Relaxed structures: P4/nmm ThOS(001) on Fd-3m Si(100)

5 cells of ThOS(001) on 5 of Si(100), with [1-20] along [01-3]; the film is strained by −3.2% and −3.2% in the plane and +3.3% along its normal. The learned potential PET-MAD placed the film on the substrate, for up to three pairs of terminations. DFT then relaxed up to 6 Å on each side of the interface, with the rest of the substrate held and the rest of the film rigid, and the same atoms of each slab alone.

The interface (10 H, 40 O, 40 S, 85 Si and 40 Th atoms), relaxed in r2SCAN+rVV10:
215
Lattice="3.8403 7.6806 0 -7.6806 3.8403 0 0 0 64" pbc="T T F"
H -1.918 1.659 6.54
H -5.758 5.5 6.54
H -1.918 5.5 6.54
H 1.923 5.5 6.54
H -1.918 9.34 6.54
H -5.766 3.691 7.69
H -1.926 3.691 7.69
H -5.766 7.531 7.69
H -1.926 7.531 7.69
H 1.915 7.531 7.69
Si -1.92 2.223 7.914
Si -5.761 6.063 7.914
Si -1.92 6.063 7.914
Si 1.92 6.063 7.914
Si -1.92 9.904 7.914
Si -0.001 1.895 9.205
Si -3.842 5.736 9.205
Si -0.001 5.736 9.205
Si -3.842 9.576 9.205
Si -0.001 9.576 9.205
Si -3.84 3.818 10.562
Si 0 3.818 10.562
Si -3.84 7.658 10.562
Si 0 7.658 10.562
Si -3.84 11.498 10.562
Si -5.761 3.842 11.918
Si -1.921 3.842 11.918
Si 1.92 3.842 11.918
Si -1.921 7.683 11.918
Si 1.92 7.683 11.918
Si -1.92 1.92 13.272
Si -5.76 5.76 13.272
Si -1.92 5.76 13.272
Si 1.92 5.76 13.272
Si -1.92 9.601 13.272
Si -3.84 1.92 14.63
Si 0 1.92 14.63
Si -3.84 5.76 14.63
Si 0 5.76 14.63
Si -3.84 9.601 14.63
Si 0 0 15.988
Si -3.84 3.84 15.988
Si 0 3.84 15.988
Si -3.84 7.681 15.988
Si 0 7.681 15.988
Si -5.76 3.84 17.346
Si -1.92 3.84 17.346
Si 1.92 3.84 17.346
Si -1.92 7.681 17.346
Si 1.92 7.681 17.346
Si -1.92 1.92 18.703
Si -5.76 5.76 18.703
Si -1.92 5.76 18.703
Si 1.92 5.76 18.703
Si -1.92 9.601 18.703
Si -3.84 1.92 20.061
Si 0 1.92 20.061
Si -3.84 5.76 20.061
Si 0 5.76 20.061
Si -3.84 9.601 20.061
Si 0 0 21.419
Si -3.84 3.84 21.419
Si 0 3.84 21.419
Si -3.84 7.681 21.419
Si 0 7.681 21.419
Si -5.76 3.84 22.777
Si -1.92 3.84 22.777
Si 1.92 3.84 22.777
Si -1.92 7.681 22.777
Si 1.92 7.681 22.777
Si -1.92 1.92 24.134
Si -5.76 5.76 24.134
Si -1.92 5.76 24.134
Si 1.92 5.76 24.134
Si -1.92 9.601 24.134
Si -0.005 1.94 25.492
Si -3.843 5.655 25.473
Si 0.011 5.853 25.479
Si -3.842 9.567 25.489
Si 0.002 9.583 25.53
Si 0.007 3.941 26.769
Si -3.808 7.569 26.762
Si -3.831 11.512 26.832
Si -3.879 3.782 26.935
Si 0.02 7.706 26.966
Si -5.739 7.61 28.069
Si -1.879 3.893 28.188
Si -1.976 7.595 28.223
Si -5.836 3.783 28.298
Si 1.991 7.702 28.347
Si -0.95 2.033 29.289
Si 2.69 5.644 29.269
Si -6.245 5.81 29.494
Si -2.604 9.46 29.494
Si -1.613 5.734 29.644
S -3.307 5.853 31.268
S -1.174 2.739 31.449
S 1.997 5.208 31.378
S -0.232 8.261 31.5
S -6.534 3.65 31.671
Th -0.705 5.578 32.631
Th -6.078 6.268 32.63
Th -2.955 8.626 32.623
Th -3.793 3.206 32.734
Th 2.372 7.826 32.764
O 0.463 3.998 33.971
O -2.23 4.371 34.018
O -1.848 7.062 34.037
O -4.517 7.44 33.971
O 0.058 1.335 34.113
O -2.615 1.706 34.1
O -4.893 4.776 34.051
O 0.845 6.665 34.079
O -1.458 9.75 34.094
O -4.167 10.11 34.09
Th -1.072 2.859 35.486
Th -6.463 3.612 35.478
Th 1.998 5.121 35.458
Th -3.378 5.923 35.455
Th -0.313 8.209 35.495
S -3.765 3.225 36.59
S -0.693 5.529 36.59
S -6.069 6.297 36.59
S 2.379 7.833 36.59
S -2.997 8.601 36.59
S -1.077 2.841 38.497
S -6.454 3.61 38.497
S 1.995 5.146 38.497
S -3.382 5.914 38.497
S -0.309 8.218 38.497
Th -3.766 3.224 39.628
Th -0.694 5.528 39.628
Th -6.071 6.296 39.628
Th 2.378 7.832 39.628
Th -2.998 8.601 39.628
O 0.073 1.305 41.03
O -2.615 1.689 41.028
O 0.458 3.993 41.028
O -2.231 4.377 41.03
O -4.919 4.761 41.028
O 0.841 6.681 41.03
O -1.847 7.065 41.028
O -4.535 7.449 41.03
O -1.463 9.754 41.03
O -4.151 10.138 41.028
Th -1.077 2.842 42.433
Th -6.454 3.61 42.433
Th 1.995 5.146 42.433
Th -3.382 5.914 42.433
Th -0.309 8.218 42.433
S -3.765 3.225 43.563
S -0.693 5.529 43.563
S -6.069 6.297 43.563
S 2.379 7.833 43.563
S -2.997 8.601 43.563
S -1.077 2.841 45.47
S -6.454 3.61 45.47
S 1.995 5.146 45.47
S -3.382 5.914 45.47
S -0.309 8.218 45.47
Th -3.766 3.224 46.601
Th -0.694 5.528 46.601
Th -6.071 6.296 46.601
Th 2.378 7.832 46.601
Th -2.998 8.601 46.601
O 0.073 1.305 48.003
O -2.615 1.689 48.001
O 0.458 3.993 48.001
O -2.231 4.377 48.003
O -4.919 4.761 48.001
O 0.841 6.681 48.003
O -1.847 7.065 48.001
O -4.535 7.449 48.003
O -1.463 9.754 48.003
O -4.151 10.138 48.001
Th -1.077 2.842 49.406
Th -6.454 3.61 49.406
Th 1.995 5.146 49.406
Th -3.382 5.914 49.406
Th -0.309 8.218 49.406
S -3.765 3.225 50.536
S -0.693 5.529 50.536
S -6.069 6.297 50.536
S 2.379 7.833 50.536
S -2.997 8.601 50.536
S -1.077 2.841 52.443
S -6.454 3.61 52.443
S 1.995 5.146 52.443
S -3.382 5.914 52.443
S -0.309 8.218 52.443
Th -3.766 3.225 53.568
Th -0.694 5.529 53.568
Th -6.071 6.297 53.568
Th 2.378 7.833 53.568
Th -2.998 8.601 53.568
O 0.077 1.305 54.96
O -2.611 1.689 54.959
O 0.461 3.993 54.959
O -2.228 4.377 54.96
O -4.916 4.761 54.959
O 0.845 6.681 54.96
O -1.843 7.065 54.959
O -4.532 7.449 54.96
O -1.46 9.753 54.96
O -4.148 10.137 54.959
Th -1.078 2.838 56.343
Th -6.454 3.606 56.343
Th 1.995 5.142 56.343
Th -3.382 5.91 56.343
Th -0.31 8.214 56.343
S -3.765 3.224 57.522
S -0.693 5.529 57.522
S -6.069 6.297 57.522
S 2.379 7.833 57.522
S -2.997 8.601 57.522

The strained slab of P4/nmm ThOS(001) alone (40 O, 40 S and 40 Th atoms), relaxed in r2SCAN+rVV10:
120
Lattice="3.8403 7.6806 0 -7.6806 3.8403 0 0 0 40.32" pbc="T T F"
S -1.073 2.783 7.093
S -6.449 3.551 7.093
S 1.999 5.087 7.093
S -3.377 5.855 7.093
S -0.305 8.159 7.093
Th -3.762 3.166 8.296
Th -0.689 5.47 8.296
Th -6.066 6.238 8.296
Th 2.383 7.774 8.296
Th -2.994 8.542 8.296
O 0.079 1.247 9.697
O -2.609 1.631 9.697
O 0.463 3.935 9.697
O -2.225 4.319 9.697
O -4.913 4.703 9.697
O 0.847 6.623 9.697
O -1.841 7.007 9.697
O -4.529 7.391 9.697
O -1.457 9.695 9.697
O -4.145 10.079 9.697
Th -1.073 2.783 11.093
Th -6.449 3.551 11.093
Th 1.999 5.087 11.093
Th -3.377 5.855 11.093
Th -0.305 8.159 11.093
S -3.761 3.167 12.233
S -0.689 5.471 12.233
S -6.065 6.239 12.233
S 2.383 7.775 12.233
S -2.993 8.543 12.233
S -1.073 2.784 14.14
S -6.45 3.552 14.14
S 1.999 5.088 14.14
S -3.378 5.856 14.14
S -0.305 8.16 14.14
Th -3.762 3.166 15.271
Th -0.69 5.471 15.271
Th -6.067 6.239 15.271
Th 2.382 7.775 15.271
Th -2.994 8.543 15.271
O 0.077 1.247 16.673
O -2.611 1.631 16.671
O 0.462 3.936 16.671
O -2.227 4.319 16.673
O -4.915 4.704 16.671
O 0.845 6.624 16.673
O -1.843 7.008 16.671
O -4.531 7.392 16.673
O -1.459 9.696 16.673
O -4.147 10.08 16.671
Th -1.073 2.784 18.076
Th -6.45 3.552 18.076
Th 1.999 5.088 18.076
Th -3.378 5.856 18.076
Th -0.305 8.161 18.076
S -3.761 3.167 19.206
S -0.689 5.471 19.206
S -6.065 6.239 19.206
S 2.383 7.775 19.206
S -2.993 8.543 19.206
S -1.073 2.784 21.113
S -6.45 3.552 21.113
S 1.999 5.088 21.113
S -3.378 5.856 21.113
S -0.305 8.16 21.113
Th -3.762 3.166 22.244
Th -0.69 5.471 22.244
Th -6.067 6.239 22.244
Th 2.382 7.775 22.244
Th -2.994 8.543 22.244
O 0.077 1.247 23.646
O -2.611 1.631 23.644
O 0.462 3.936 23.644
O -2.227 4.319 23.646
O -4.915 4.704 23.644
O 0.845 6.624 23.646
O -1.843 7.008 23.644
O -4.531 7.392 23.646
O -1.459 9.696 23.646
O -4.147 10.08 23.644
Th -1.073 2.784 25.049
Th -6.45 3.552 25.049
Th 1.999 5.088 25.049
Th -3.378 5.856 25.049
Th -0.305 8.161 25.049
S -3.761 3.167 26.178
S -0.689 5.471 26.178
S -6.065 6.239 26.178
S 2.383 7.775 26.178
S -2.993 8.543 26.178
S -1.073 2.784 28.086
S -6.45 3.552 28.086
S 1.999 5.088 28.086
S -3.378 5.856 28.086
S -0.305 8.16 28.086
Th -3.762 3.167 29.21
Th -0.69 5.471 29.21
Th -6.067 6.239 29.21
Th 2.382 7.775 29.21
Th -2.994 8.543 29.21
O 0.081 1.247 30.603
O -2.607 1.631 30.602
O 0.465 3.935 30.602
O -2.224 4.319 30.603
O -4.912 4.703 30.602
O 0.849 6.623 30.603
O -1.839 7.008 30.602
O -4.528 7.392 30.603
O -1.456 9.696 30.603
O -4.144 10.08 30.602
Th -1.074 2.78 31.986
Th -6.45 3.548 31.986
Th 1.999 5.084 31.986
Th -3.378 5.852 31.986
Th -0.306 8.156 31.986
S -3.761 3.167 33.165
S -0.689 5.471 33.165
S -6.065 6.239 33.165
S 2.383 7.775 33.165
S -2.993 8.543 33.165
